Relaxed crystal structures

Ca8La8Fe8Sn7GeO48 (P1), relaxed in r2SCAN+U:
{"group": "P1", "cell": {"a": 9.689, "b": 9.697, "c": 11.076, "alpha": 90.12, "beta": 90.11, "gamma": 71.09}, "sites": [["Ca", "1a", 0.8997, 0.1002, 0.0005], ["Ca", "1a", 0.3965, 0.5962, 0.004], ["Ca", "1a", 0.3425, 0.1491, 0.7542], ["Ca", "1a", 0.8502, 0.6373, 0.7553], ["Ca", "1a", 0.3964, 0.5962, 0.5041], ["Ca", "1a", 0.8981, 0.0988, 0.5111], ["Ca", "1a", 0.8499, 0.6443, 0.2559], ["Ca", "1a", 0.3486, 0.1469, 0.2561], ["La", "1a", 0.1037, 0.3861, 0.0081], ["La", "1a", 0.1003, 0.3856, 0.5222], ["La", "1a", 0.6504, 0.3469, 0.7675], ["La", "1a", 0.6423, 0.3502, 0.2642], ["La", "1a", 0.6045, 0.8907, 0.5168], ["La", "1a", 0.6039, 0.8902, 0.0159], ["La", "1a", 0.1415, 0.8522, 0.2653], ["La", "1a", 0.138, 0.861, 0.7652], ["Fe", "1a", 0.7499, -0.0053, 0.7627], ["Fe", "1a", 0.248, 0.499, 0.7597], ["Fe", "1a", 0.2476, -0.0038, 0.5126], ["Fe", "1a", 0.7476, 0.4944, 0.5118], ["Fe", "1a", 0.2464, 0.4956, 0.2614], ["Fe", "1a", 0.7497, -0.0041, 0.2614], ["Fe", "1a", 0.7492, 0.4973, 0.0105], ["Fe", "1a", 0.248, -0.0016, 0.0109], ["Ge", "1a", 0.9981, 0.2443, 0.7616], ["Sn", "1a", 0.9978, 0.2457, 0.2615], ["Sn", "1a", 0.4975, 0.2461, 0.512], ["Sn", "1a", 0.4966, 0.2454, 0.0103], ["Sn", "1a", 0.4973, 0.7452, 0.2614], ["Sn", "1a", 0.4968, 0.7454, 0.761], ["Sn", "1a", 0.9979, 0.7448, 0.0113], ["Sn", "1a", 0.998, 0.7442, 0.5113], ["O", "1a", 0.1286, 0.1628, 0.1155], ["O", "1a", 0.118, 0.1614, 0.6244], ["O", "1a", 0.4119, 0.3735, 0.8629], ["O", "1a", 0.4163, 0.374, 0.3639], ["O", "1a", 0.3696, 0.8251, 0.4109], ["O", "1a", 0.8677, 0.3243, 0.4098], ["O", "1a", 0.58, 0.1193, 0.6616], ["O", "1a", 0.0747, 0.6173, 0.6606], ["O", "1a", 0.3279, 0.369, 0.1159], ["O", "1a", 0.3275, 0.3696, 0.6164], ["O", "1a", 0.1199, 0.078, 0.3695], ["O", "1a", 0.1164, 0.0902, 0.8637], ["O", "1a", 0.3591, 0.6325, 0.2129], ["O", "1a", 0.3555, 0.6361, 0.7122], ["O", "1a", 0.3815, 0.1093, 0.4669], ["O", "1a", 0.3833, 0.1078, 0.9621], ["O", "1a", 0.1269, 0.3546, 0.7951], ["O", "1a", 0.6408, 0.8552, 0.8033], ["O", "1a", 0.6092, 0.3867, 0.5554], ["O", "1a", 0.11, 0.8859, 0.5529], ["O", "1a", 0.17, 0.6194, 0.9082], ["O", "1a", 0.6718, 0.1213, 0.9088], ["O", "1a", 0.8784, 0.4044, 0.6625], ["O", "1a", 0.3752, 0.92, 0.6584], ["O", "1a", 0.6303, 0.6611, 0.6163], ["O", "1a", 0.6276, 0.6621, 0.1146], ["O", "1a", 0.9152, 0.8721, 0.3638], ["O", "1a", 0.9153, 0.875, 0.8653], ["O", "1a", 0.8782, 0.3239, 0.9007], ["O", "1a", 0.3673, 0.8265, 0.9092], ["O", "1a", 0.0764, 0.6184, 0.1608], ["O", "1a", 0.5763, 0.1181, 0.1602], ["O", "1a", 0.8306, 0.874, 0.6158], ["O", "1a", 0.8286, 0.8672, 0.1172], ["O", "1a", 0.6201, 0.5766, 0.8668], ["O", "1a", 0.6206, 0.5757, 0.367], ["O", "1a", 0.8724, 0.1325, 0.7222], ["O", "1a", 0.8609, 0.131, 0.2121], ["O", "1a", 0.8841, 0.6069, 0.9632], ["O", "1a", 0.8835, 0.6056, 0.4669], ["O", "1a", 0.6385, 0.8568, 0.3045], ["O", "1a", 0.1379, 0.3573, 0.307], ["O", "1a", 0.109, 0.8885, 0.0508], ["O", "1a", 0.6121, 0.3846, 0.0499], ["O", "1a", 0.6712, 0.1215, 0.4091], ["O", "1a", 0.1711, 0.6229, 0.4079], ["O", "1a", 0.3744, 0.9195, 0.1581], ["O", "1a", 0.8753, 0.417, 0.1557]]}

Ca8La8Fe8Sn7SiO48 (P1), relaxed in r2SCAN+U:
{"group": "P1", "cell": {"a": 9.672, "b": 9.679, "c": 11.06, "alpha": 90.12, "beta": 90.09, "gamma": 71.01}, "sites": [["Ca", "1a", 0.8997, 0.1002, 0.0005], ["Ca", "1a", 0.3953, 0.5936, 0.0062], ["Ca", "1a", 0.3395, 0.1485, 0.7563], ["Ca", "1a", 0.8513, 0.6274, 0.758], ["Ca", "1a", 0.3957, 0.5938, 0.5056], ["Ca", "1a", 0.8972, 0.0982, 0.5176], ["Ca", "1a", 0.8506, 0.641, 0.2588], ["Ca", "1a", 0.3483, 0.1449, 0.259], ["La", "1a", 0.1041, 0.3807, 0.0054], ["La", "1a", 0.0988, 0.3795, 0.5278], ["La", "1a", 0.6535, 0.3421, 0.7703], ["La", "1a", 0.6416, 0.3473, 0.2656], ["La", "1a", 0.6052, 0.888, 0.5195], ["La", "1a", 0.6039, 0.8872, 0.0182], ["La", "1a", 0.1402, 0.8504, 0.2673], ["La", "1a", 0.135, 0.8655, 0.7672], ["Fe", "1a", 0.7501, -0.0093, 0.7657], ["Fe", "1a", 0.2478, 0.4989, 0.7608], ["Fe", "1a", 0.2468, -0.0065, 0.5156], ["Fe", "1a", 0.7471, 0.4904, 0.5143], ["Fe", "1a", 0.2447, 0.4929, 0.2637], ["Fe", "1a", 0.7499, -0.007, 0.2637], ["Fe", "1a", 0.7494, 0.4947, 0.0123], ["Fe", "1a", 0.2472, -0.0033, 0.0128], ["Si", "1a", 0.9982, 0.2408, 0.7642], ["Sn", "1a", 0.9975, 0.2433, 0.2638], ["Sn", "1a", 0.4971, 0.2437, 0.5146], ["Sn", "1a", 0.4958, 0.2427, 0.0121], ["Sn", "1a", 0.4968, 0.7426, 0.2637], ["Sn", "1a", 0.4962, 0.7428, 0.7632], ["Sn", "1a", 0.9978, 0.7419, 0.0134], ["Sn", "1a", 0.9982, 0.7408, 0.5139], ["O", "1a", 0.1289, 0.1601, 0.1181], ["O", "1a", 0.1122, 0.1582, 0.6337], ["O", "1a", 0.409, 0.3699, 0.8644], ["O", "1a", 0.4162, 0.371, 0.366], ["O", "1a", 0.3691, 0.8232, 0.4135], ["O", "1a", 0.8661, 0.3216, 0.4116], ["O", "1a", 0.5818, 0.1173, 0.6643], ["O", "1a", 0.0732, 0.6136, 0.6631], ["O", "1a", 0.3273, 0.3665, 0.1179], ["O", "1a", 0.3264, 0.3669, 0.6193], ["O", "1a", 0.1188, 0.0766, 0.3736], ["O", "1a", 0.1125, 0.0961, 0.8639], ["O", "1a", 0.3587, 0.63, 0.215], ["O", "1a", 0.3535, 0.6355, 0.7135], ["O", "1a", 0.3794, 0.1079, 0.471], ["O", "1a", 0.3822, 0.1055, 0.9636], ["O", "1a", 0.1177, 0.3486, 0.7927], ["O", "1a", 0.6419, 0.8512, 0.8053], ["O", "1a", 0.6088, 0.384, 0.5583], ["O", "1a", 0.11, 0.8832, 0.5548], ["O", "1a", 0.1693, 0.6149, 0.9105], ["O", "1a", 0.6716, 0.1181, 0.911], ["O", "1a", 0.8815, 0.3915, 0.6669], ["O", "1a", 0.3754, 0.9183, 0.6607], ["O", "1a", 0.6316, 0.6572, 0.6195], ["O", "1a", 0.6273, 0.6587, 0.1167], ["O", "1a", 0.9147, 0.8673, 0.3655], ["O", "1a", 0.9152, 0.8729, 0.868], ["O", "1a", 0.883, 0.3205, 0.8959], ["O", "1a", 0.3658, 0.8249, 0.9109], ["O", "1a", 0.0761, 0.617, 0.1635], ["O", "1a", 0.5758, 0.1155, 0.1624], ["O", "1a", 0.8315, 0.875, 0.6173], ["O", "1a", 0.828, 0.8636, 0.1196], ["O", "1a", 0.6196, 0.5737, 0.869], ["O", "1a", 0.62, 0.5726, 0.3696], ["O", "1a", 0.8802, 0.1316, 0.7301], ["O", "1a", 0.8615, 0.1274, 0.2137], ["O", "1a", 0.8838, 0.6039, 0.9653], ["O", "1a", 0.8828, 0.602, 0.4711], ["O", "1a", 0.6379, 0.854, 0.3071], ["O", "1a", 0.1367, 0.3551, 0.3107], ["O", "1a", 0.1084, 0.8868, 0.0516], ["O", "1a", 0.6135, 0.3805, 0.05], ["O", "1a", 0.6708, 0.1185, 0.4115], ["O", "1a", 0.1711, 0.6208, 0.4101], ["O", "1a", 0.3741, 0.9172, 0.1601], ["O", "1a", 0.8754, 0.4133, 0.1563]]}
